Relaxed crystal structures

WOs2 (Cmcm), relaxed in r2SCAN:
{"group": "Cmcm", "cell": {"a": 8.328, "b": 4.784, "c": 4.413}, "sites": [["W", "4c", 0, 0.324, 0.25], ["Os", "8g", 0.3312, 0.3323, 0.25]]}

WOs2 (P21/m), relaxed in r2SCAN:
{"group": "P2_1/m", "cell": {"a": 5.496, "b": 4.41, "c": 7.375, "beta": 100.57}, "sites": [["W", "2e", 0.3933, 0.25, 0.5706], ["W", "2e", 0.0522, 0.25, 0.2182], ["Os", "2e", 0.884, 0.25, 0.5599], ["Os", "2e", 0.2214, 0.25, 0.8923], ["Os", "2e", 0.7212, 0.25, 0.8897], ["Os", "2e", 0.5549, 0.25, 0.2203]]}

WIr2 (C2/c), relaxed in r2SCAN:
{"group": "C2/c", "cell": {"a": 8.341, "b": 4.794, "c": 5.217, "beta": 122.55}, "sites": [["W", "4e", 0, 0.0816, 0.25], ["Ir", "8f", 0.3317, 0.0818, 0.2433]]}

WIr2 (Immm), relaxed in r2SCAN:
{"group": "Immm", "cell": {"a": 2.737, "b": 8.314, "c": 3.871}, "sites": [["W", "2a", 0, 0, 0], ["Ir", "4g", 0, 0.3343, 0]]}

WRh2 (Cmcm), relaxed in r2SCAN:
{"group": "Cmcm", "cell": {"a": 8.216, "b": 4.811, "c": 4.334}, "sites": [["W", "4c", 0, 0.3247, 0.25], ["Rh", "8g", 0.3305, 0.3364, 0.25]]}

WIr2 (Pnma), relaxed in LDA:
{"group": "Pnma", "cell": {"a": 4.754, "b": 4.348, "c": 8.27}, "sites": [["W", "4c", 0.17, 0.25, 0.158], ["Ir", "4c", 0.1666, 0.25, 0.4941], ["Ir", "4c", 0.1588, 0.25, 0.8289]]}

WIr2 (C2/m), relaxed in r2SCAN:
{"group": "C2/m", "cell": {"a": 9.565, "b": 5.493, "c": 7.399, "beta": 115.75}, "sites": [["W", "2a", 0, 0, 0], ["W", "2b", 0, 0.5, 0], ["W", "4i", 0.7787, 0, 0.3393], ["Ir", "4e", 0.25, 0.25, 0], ["Ir", "4i", 0.2788, 0, 0.334], ["Ir", "8j", 0.0275, 0.251, 0.3327]]}

WIr2 (Cm), relaxed in LDA:
{"group": "Cm", "cell": {"a": 9.502, "b": 5.447, "c": 7.32, "beta": 115.7}, "sites": [["W", "2a", 0, 0, 0], ["Ir", "2a", 0.499, 0, -0.0032], ["Ir", "4b", 0.2502, 0.2524, 0.0021], ["W", "2a", 0.7784, 0, 0.3387], ["W", "2a", 0.2798, 0, 0.3346], ["Ir", "4b", 0.0283, 0.2513, 0.3316], ["W", "2a", 0.2188, 0, 0.656], ["Ir", "2a", 0.7213, 0, 0.6634], ["Ir", "4b", 0.9731, 0.2507, 0.6654]]}

WOs2 (C2/m), relaxed in r2SCAN:
{"group": "C2/m", "cell": {"a": 9.524, "b": 5.546, "c": 7.341, "beta": 115.1}, "sites": [["W", "2a", 0, 0, 0], ["W", "2b", 0, 0.5, 0], ["W", "4i", 0.7846, 0, 0.3414], ["Os", "4e", 0.25, 0.25, 0], ["Os", "4i", 0.2793, 0, 0.334], ["Os", "8j", 0.0314, 0.2515, 0.336]]}

WIr2 (Cmcm), relaxed in LDA:
{"group": "Cmcm", "cell": {"a": 2.744, "b": 14.258, "c": 4.364}, "sites": [["W", "4c", 0, 0.1117, 0.25], ["Ir", "4c", 0, 0.444, 0.25], ["Ir", "4c", 0, 0.7762, 0.25]]}

WIr2 (P21/m), relaxed in LDA:
{"group": "P2_1/m", "cell": {"a": 5.481, "b": 4.37, "c": 7.259, "beta": 101.37}, "sites": [["W", "2e", 0.3885, 0.25, 0.5588], ["W", "2e", 0.0541, 0.25, 0.2222], ["Ir", "2e", 0.8864, 0.25, 0.5566], ["Ir", "2e", 0.2258, 0.25, 0.8883], ["Ir", "2e", 0.7221, 0.25, 0.889], ["Ir", "2e", 0.5525, 0.25, 0.2216]]}

WIr2 (C2/m), relaxed in r2SCAN:
{"group": "C2/m", "cell": {"a": 14.343, "b": 2.761, "c": 7.363, "beta": 115.33}, "sites": [["W", "2a", 0, 0, 0], ["Ir", "4i", 0.3338, 0, -0.0024], ["W", "4i", 0.8526, 0, 0.3362], ["Ir", "4i", 0.1883, 0, 0.3376], ["Ir", "4i", 0.5192, 0, 0.3355]]}

WSi2 (I4/mmm), relaxed in LDA:
{"group": "I4/mmm", "cell": {"a": 3.186, "c": 7.771}, "sites": [["W", "2a", 0, 0, 0], ["Si", "4e", 0, 0, 0.3347]]}

WIr2 (Cmcm), relaxed in r2SCAN:
{"group": "Cmcm", "cell": {"a": 2.771, "b": 14.372, "c": 4.402}, "sites": [["W", "4c", 0, 0.1116, 0.25], ["Ir", "4c", 0, 0.4439, 0.25], ["Ir", "4c", 0, 0.7757, 0.25]]}
